Relaxed structures from a DFT study of MoF6 adsorbed on Mo(110) precovered with 5.3 CH3 per nm²

They can include metastable forms and reference structures, such as a clean host or a free molecule. Learned potentials proposed many of the starting structures, and made any amorphous part.

A slab (C6F6H18Mo65), relaxed in rev-vdW-DF2 with the first 32 atoms held:
95
Lattice="10.9074 0 0 -3.6358 10.2836 0 0 0 25" pbc="T T F"
Mo 0 0 6
Mo 2.727 0 6
Mo 5.454 0 6
Mo 8.181 0 6
Mo -0.909 2.571 6
Mo 1.818 2.571 6
Mo 4.545 2.571 6
Mo 7.272 2.571 6
Mo -1.818 5.142 6
Mo 0.909 5.142 6
Mo 3.636 5.142 6
Mo 6.363 5.142 6
Mo -2.727 7.713 6
Mo 0 7.713 6
Mo 2.727 7.713 6
Mo 5.454 7.713 6
Mo 0.909 1.285 8.226
Mo 3.636 1.285 8.226
Mo 6.363 1.285 8.226
Mo 9.089 1.285 8.226
Mo 0 3.856 8.226
Mo 2.727 3.856 8.226
Mo 5.454 3.856 8.226
Mo 8.181 3.856 8.226
Mo -0.909 6.427 8.226
Mo 1.818 6.427 8.226
Mo 4.545 6.427 8.226
Mo 7.272 6.427 8.226
Mo -1.818 8.998 8.226
Mo 0.909 8.998 8.226
Mo 3.636 8.998 8.226
Mo 6.363 8.998 8.226
Mo 0.907 5.128 10.431
Mo 6.384 5.135 10.443
Mo 3.643 5.151 10.437
Mo 0 7.694 10.445
Mo 2.722 7.713 10.434
Mo -0.92 10.273 10.444
Mo 5.461 0.002 10.474
Mo 10.891 0.033 10.463
Mo 7.279 2.54 10.497
Mo -0.906 2.561 10.453
Mo 1.824 2.554 10.482
Mo 4.552 2.583 10.467
Mo 9.076 5.145 10.467
Mo 5.463 7.717 10.489
Mo 8.164 7.726 10.475
Mo 4.538 10.281 10.488
Mo -1.841 8.983 12.541
Mo -0.035 3.87 12.588
Mo 5.373 3.885 12.612
Mo 8.212 3.946 12.585
Mo 1.878 6.448 12.561
Mo 4.566 6.377 12.591
Mo -0.828 6.467 12.612
Mo 6.408 8.917 12.646
Mo 0.897 8.969 12.61
Mo 3.616 1.227 12.655
Mo 0.867 1.302 12.688
Mo 6.388 1.269 12.71
Mo 9.113 1.275 12.717
Mo 2.779 3.839 12.69
Mo 3.563 9.025 12.68
Mo 7.24 6.414 12.789
F 5.846 2.732 14.338
C -0.612 8.208 14.332
F 2.432 0.948 14.414
C -0.233 2.344 14.427
C 3.274 6.96 14.4
C 7.554 0.374 14.459
H -0.108 3.458 14.647
C 7.783 5.044 14.617
H 8.155 3.975 14.694
F 2.315 4.121 14.701
H 2.275 6.499 14.671
H -0.597 7.163 14.748
C 6.726 7.76 14.669
H 0.364 8.661 14.692
H 8.569 0.667 14.825
H 6.358 8.83 14.767
H 3.888 9.58 14.763
H 9.674 2.141 14.862
H 3.999 6.243 14.862
H -1.369 8.759 14.929
H 3.306 7.873 15.016
H 6.835 0.856 15.146
H 0.49 1.89 15.129
Mo 3.727 2.615 15.095
H 6.839 5.002 15.182
H 8.529 5.611 15.195
H 5.97 7.178 15.214
H 7.652 7.753 15.26
F 4.658 1.154 15.884
F 4.615 4.026 15.984
F 2.41 2.397 16.44

A slab (C6F6H18Mo65), relaxed in rev-vdW-DF2 with the first 32 atoms held:
95
Lattice="10.9074 0 0 -3.6358 10.2836 0 0 0 25" pbc="T T F"
Mo 0 0 6
Mo 2.727 0 6
Mo 5.454 0 6
Mo 8.181 0 6
Mo -0.909 2.571 6
Mo 1.818 2.571 6
Mo 4.545 2.571 6
Mo 7.272 2.571 6
Mo -1.818 5.142 6
Mo 0.909 5.142 6
Mo 3.636 5.142 6
Mo 6.363 5.142 6
Mo -2.727 7.713 6
Mo 0 7.713 6
Mo 2.727 7.713 6
Mo 5.454 7.713 6
Mo 0.909 1.285 8.226
Mo 3.636 1.285 8.226
Mo 6.363 1.285 8.226
Mo 9.089 1.285 8.226
Mo 0 3.856 8.226
Mo 2.727 3.856 8.226
Mo 5.454 3.856 8.226
Mo 8.181 3.856 8.226
Mo -0.909 6.427 8.226
Mo 1.818 6.427 8.226
Mo 4.545 6.427 8.226
Mo 7.272 6.427 8.226
Mo -1.818 8.998 8.226
Mo 0.909 8.998 8.226
Mo 3.636 8.998 8.226
Mo 6.363 8.998 8.226
Mo -0.904 2.558 10.447
Mo 0.91 5.128 10.426
Mo 6.379 5.144 10.45
Mo 3.645 5.151 10.438
Mo 2.723 7.714 10.434
Mo 5.457 0.011 10.465
Mo 8.155 0.008 10.463
Mo 10.903 0.008 10.492
Mo 1.826 2.549 10.483
Mo 7.272 2.546 10.492
Mo 4.552 2.583 10.468
Mo 9.083 5.145 10.46
Mo -2.73 7.728 10.499
Mo -0.005 7.703 10.452
Mo 5.457 7.712 10.474
Mo -0.916 10.269 10.45
Mo -0.035 3.871 12.586
Mo 5.363 3.881 12.623
Mo 8.215 3.934 12.582
Mo -0.795 6.439 12.613
Mo 1.913 6.44 12.556
Mo 4.591 6.391 12.612
Mo 0.878 8.972 12.59
Mo 6.359 8.968 12.581
Mo 3.611 1.208 12.661
Mo 0.876 1.309 12.674
Mo 6.394 1.272 12.7
Mo 9.106 1.31 12.707
Mo 2.788 3.84 12.693
Mo -1.85 8.924 12.682
Mo 3.603 9.024 12.668
Mo 7.254 6.362 12.752
F 5.842 2.727 14.341
F 2.422 0.922 14.421
C -0.229 2.338 14.42
C 3.304 6.977 14.408
C -0.428 8.102 14.375
C 7.547 0.38 14.458
C 7.333 8.374 14.494
H -0.112 3.453 14.642
C 7.794 5.067 14.61
H 0.622 8.495 14.603
H 8.064 3.969 14.696
F 2.311 4.116 14.704
H 2.34 6.461 14.691
H -0.367 7.014 14.688
H 8.546 0.699 14.839
H 6.366 8.857 14.805
H 3.902 9.584 14.755
H 9.679 2.13 14.857
H 4.081 6.312 14.87
H 7.333 7.383 14.983
H 3.295 7.899 15.012
H -2.805 8.979 15.002
H 6.804 0.843 15.132
H 0.498 1.891 15.123
Mo 3.716 2.602 15.101
H 6.845 5.101 15.174
H 8.588 5.571 15.184
H -1.001 8.582 15.182
F 4.649 1.141 15.889
F 4.607 4.005 15.998
F 2.388 2.384 16.438

A slab (C6F6H18Mo65), relaxed in rev-vdW-DF2 with the first 32 atoms held:
95
Lattice="10.9074 0 0 -3.6358 10.2836 0 0 0 25" pbc="T T F"
Mo 0 0 6
Mo 2.727 0 6
Mo 5.454 0 6
Mo 8.181 0 6
Mo -0.909 2.571 6
Mo 1.818 2.571 6
Mo 4.545 2.571 6
Mo 7.272 2.571 6
Mo -1.818 5.142 6
Mo 0.909 5.142 6
Mo 3.636 5.142 6
Mo 6.363 5.142 6
Mo -2.727 7.713 6
Mo 0 7.713 6
Mo 2.727 7.713 6
Mo 5.454 7.713 6
Mo 0.909 1.285 8.226
Mo 3.636 1.285 8.226
Mo 6.363 1.285 8.226
Mo 9.089 1.285 8.226
Mo 0 3.856 8.226
Mo 2.727 3.856 8.226
Mo 5.454 3.856 8.226
Mo 8.181 3.856 8.226
Mo -0.909 6.427 8.226
Mo 1.818 6.427 8.226
Mo 4.545 6.427 8.226
Mo 7.272 6.427 8.226
Mo -1.818 8.998 8.226
Mo 0.909 8.998 8.226
Mo 3.636 8.998 8.226
Mo 6.363 8.998 8.226
Mo -0.898 2.559 10.439
Mo -1.802 5.136 10.44
Mo 0.91 5.141 10.445
Mo 6.373 5.147 10.44
Mo 3.633 5.154 10.444
Mo 2.718 7.719 10.443
Mo 5.466 0.007 10.465
Mo 8.17 0.001 10.48
Mo 1.826 2.548 10.477
Mo 7.274 2.54 10.481
Mo 4.552 2.589 10.47
Mo -2.721 7.713 10.504
Mo -0.004 7.71 10.452
Mo 5.427 7.714 10.454
Mo -0.917 10.269 10.457
Mo 7.267 10.281 10.505
Mo 8.222 3.916 12.537
Mo 3.645 1.22 12.643
Mo 0.01 3.839 12.568
Mo 5.375 3.894 12.627
Mo 1.864 6.441 12.557
Mo 4.589 6.409 12.609
Mo 7.233 6.399 12.597
Mo 0.861 8.962 12.591
Mo 6.414 8.974 12.643
Mo 0.888 1.341 12.676
Mo 6.389 1.284 12.698
Mo 9.111 1.322 12.707
Mo 2.807 3.85 12.713
Mo -0.906 6.423 12.724
Mo -1.89 8.918 12.715
Mo 3.626 9.021 12.674
F 2.445 0.964 14.392
C -0.214 2.374 14.433
F 5.884 2.784 14.353
C 8.315 5.418 14.377
C 3.286 7.045 14.379
C -0.389 8.184 14.417
C 7.546 0.406 14.451
H -0.092 3.492 14.635
H 0.617 8.682 14.635
F 2.344 4.188 14.715
H 8.181 4.335 14.676
H 2.332 6.506 14.663
C 7.56 9.009 14.651
H 3.954 9.608 14.742
H 4.08 6.387 14.83
H -0.224 7.141 14.796
H 6.452 9.174 14.795
H 8.52 0.772 14.851
H 9.694 2.172 14.871
H -1.689 5.731 14.94
H 7.448 5.928 14.867
H 3.261 7.947 15.011
H 6.775 0.835 15.119
H 0.516 1.94 15.138
Mo 3.735 2.647 15.09
H 7.78 8.104 15.233
H -1.037 8.667 15.162
H -2.89 9.873 15.157
F 4.655 1.161 15.857
F 4.622 4.028 16.016
F 2.394 2.412 16.411

A slab (C6F6H18Mo65), relaxed in rev-vdW-DF2 with the first 32 atoms held:
95
Lattice="10.9074 0 0 -3.6358 10.2836 0 0 0 25" pbc="T T F"
Mo 0 0 6
Mo 2.727 0 6
Mo 5.454 0 6
Mo 8.181 0 6
Mo -0.909 2.571 6
Mo 1.818 2.571 6
Mo 4.545 2.571 6
Mo 7.272 2.571 6
Mo -1.818 5.142 6
Mo 0.909 5.142 6
Mo 3.636 5.142 6
Mo 6.363 5.142 6
Mo -2.727 7.713 6
Mo 0 7.713 6
Mo 2.727 7.713 6
Mo 5.454 7.713 6
Mo 0.909 1.285 8.226
Mo 3.636 1.285 8.226
Mo 6.363 1.285 8.226
Mo 9.089 1.285 8.226
Mo 0 3.856 8.226
Mo 2.727 3.856 8.226
Mo 5.454 3.856 8.226
Mo 8.181 3.856 8.226
Mo -0.909 6.427 8.226
Mo 1.818 6.427 8.226
Mo 4.545 6.427 8.226
Mo 7.272 6.427 8.226
Mo -1.818 8.998 8.226
Mo 0.909 8.998 8.226
Mo 3.636 8.998 8.226
Mo 6.363 8.998 8.226
Mo -0.904 2.557 10.447
Mo -1.803 5.139 10.442
Mo 0.908 5.138 10.449
Mo 6.371 5.149 10.439
Mo 3.638 5.152 10.446
Mo 2.72 7.71 10.446
Mo 5.477 0.008 10.476
Mo 1.829 2.55 10.477
Mo 4.561 2.587 10.481
Mo 7.265 2.561 10.452
Mo -2.721 7.712 10.504
Mo -0.003 7.71 10.456
Mo 5.422 7.719 10.459
Mo -0.912 10.27 10.458
Mo 4.522 10.281 10.471
Mo 7.272 10.273 10.483
Mo 8.2 3.925 12.538
Mo 3.645 1.213 12.649
Mo 9.144 1.383 12.595
Mo 0.017 3.84 12.581
Mo 5.373 3.876 12.639
Mo 4.588 6.409 12.6
Mo 7.226 6.402 12.597
Mo 1.871 6.452 12.563
Mo 0.853 8.961 12.587
Mo 6.386 9.012 12.629
Mo 0.911 1.345 12.671
Mo 6.402 1.259 12.746
Mo 2.799 3.857 12.72
Mo -0.892 6.412 12.725
Mo -1.905 8.923 12.703
Mo 3.616 9.071 12.738
F 2.392 0.972 14.374
C -0.332 2.232 14.386
F 5.816 2.771 14.38
C 8.302 5.412 14.382
C 3.322 7.06 14.371
C -0.413 8.177 14.412
H 0.582 8.684 14.641
C 7.544 9.022 14.63
C 7.043 0.022 14.685
H 9.533 1.903 14.68
H -0.316 3.334 14.661
F 2.285 4.273 14.696
H 8.162 4.33 14.681
H 2.363 6.567 14.7
H 4.108 6.39 14.818
H -0.239 7.134 14.788
H 6.447 9.261 14.766
H 7.122 1.101 14.936
H -1.69 5.715 14.932
H 7.448 5.929 14.885
H 3.362 7.992 14.954
Mo 3.627 2.687 15.095
H -2.865 9.858 15.141
H 4.359 9.907 15.081
H 0.324 1.793 15.158
H 7.707 8.107 15.216
H -1.074 8.647 15.154
H 2.567 9.939 15.294
F 4.495 1.194 15.889
F 4.527 4.045 16.036
F 2.224 2.471 16.352

A slab (C6F6H18Mo65, net moment 0.8 μB), relaxed in rev-vdW-DF2 with the first 32 atoms held:
95
Lattice="10.9074 0 0 -3.6358 10.2836 0 0 0 25" pbc="T T F"
Mo 0 0 6
Mo 2.727 0 6
Mo 5.454 0 6
Mo 8.181 0 6
Mo -0.909 2.571 6
Mo 1.818 2.571 6
Mo 4.545 2.571 6
Mo 7.272 2.571 6
Mo -1.818 5.142 6
Mo 0.909 5.142 6
Mo 3.636 5.142 6
Mo 6.363 5.142 6
Mo -2.727 7.713 6
Mo 0 7.713 6
Mo 2.727 7.713 6
Mo 5.454 7.713 6
Mo 0.909 1.285 8.226
Mo 3.636 1.285 8.226
Mo 6.363 1.285 8.226
Mo 9.089 1.285 8.226
Mo 0 3.856 8.226
Mo 2.727 3.856 8.226
Mo 5.454 3.856 8.226
Mo 8.181 3.856 8.226
Mo -0.909 6.427 8.226
Mo 1.818 6.427 8.226
Mo 4.545 6.427 8.226
Mo 7.272 6.427 8.226
Mo -1.818 8.998 8.226
Mo 0.909 8.998 8.226
Mo 3.636 8.998 8.226
Mo 6.363 8.998 8.226
Mo 1.81 2.542 10.447
Mo 7.263 2.543 10.447
Mo 0.006 0.005 10.454
Mo 5.457 0.004 10.459
Mo 4.535 2.571 10.465
Mo 9.989 2.571 10.466
Mo -1.807 5.138 10.463
Mo 3.647 5.138 10.463
Mo 0.91 5.16 10.463
Mo 6.363 5.161 10.458
Mo -2.711 7.713 10.491
Mo 0.01 7.714 10.47
Mo 2.742 7.713 10.494
Mo 5.463 7.715 10.465
Mo -0.906 10.271 10.463
Mo 4.547 10.27 10.464
Mo 0.961 1.26 12.626
Mo 6.418 1.264 12.624
Mo 3.637 1.367 12.624
Mo 9.092 1.366 12.618
Mo 0.017 3.811 12.618
Mo 5.474 3.813 12.611
Mo 2.719 3.9 12.61
Mo 8.178 3.898 12.61
Mo 1.815 6.399 12.627
Mo 7.27 6.396 12.619
Mo 0.922 8.936 12.626
Mo 6.378 8.934 12.622
Mo -1.868 9.026 12.625
Mo 3.59 9.026 12.625
Mo -0.873 6.388 12.711
Mo 4.579 6.391 12.714
C 5.194 2.145 14.33
C -0.572 8.276 14.344
C 4.906 8.288 14.348
C -0.26 2.119 14.355
C 2.922 5.447 14.386
C 8.357 5.445 14.397
H 9.662 1.733 14.748
H 4.216 1.751 14.735
H -0.201 3.176 14.747
H 5.249 3.203 14.725
H 2.749 4.382 14.733
H 8.182 4.381 14.741
H 0.35 8.814 14.715
H 5.849 8.815 14.699
H 3.913 5.699 14.835
H -1.413 8.851 14.824
H 4.083 8.888 14.818
H 0.513 1.562 14.938
H 5.96 1.591 14.924
H -1.578 5.709 14.869
H 7.579 6.036 14.94
H -0.517 7.322 14.909
H 4.926 7.345 14.932
H 2.182 6.053 14.958
F 2.149 8.133 15.973
F 6.996 0.202 16.211
F 4.381 0.003 16.532
Mo 2.232 9.453 17.366
F 3.755 8.594 18.02
F 1.092 8.408 18.407
F 5.945 0.504 18.66
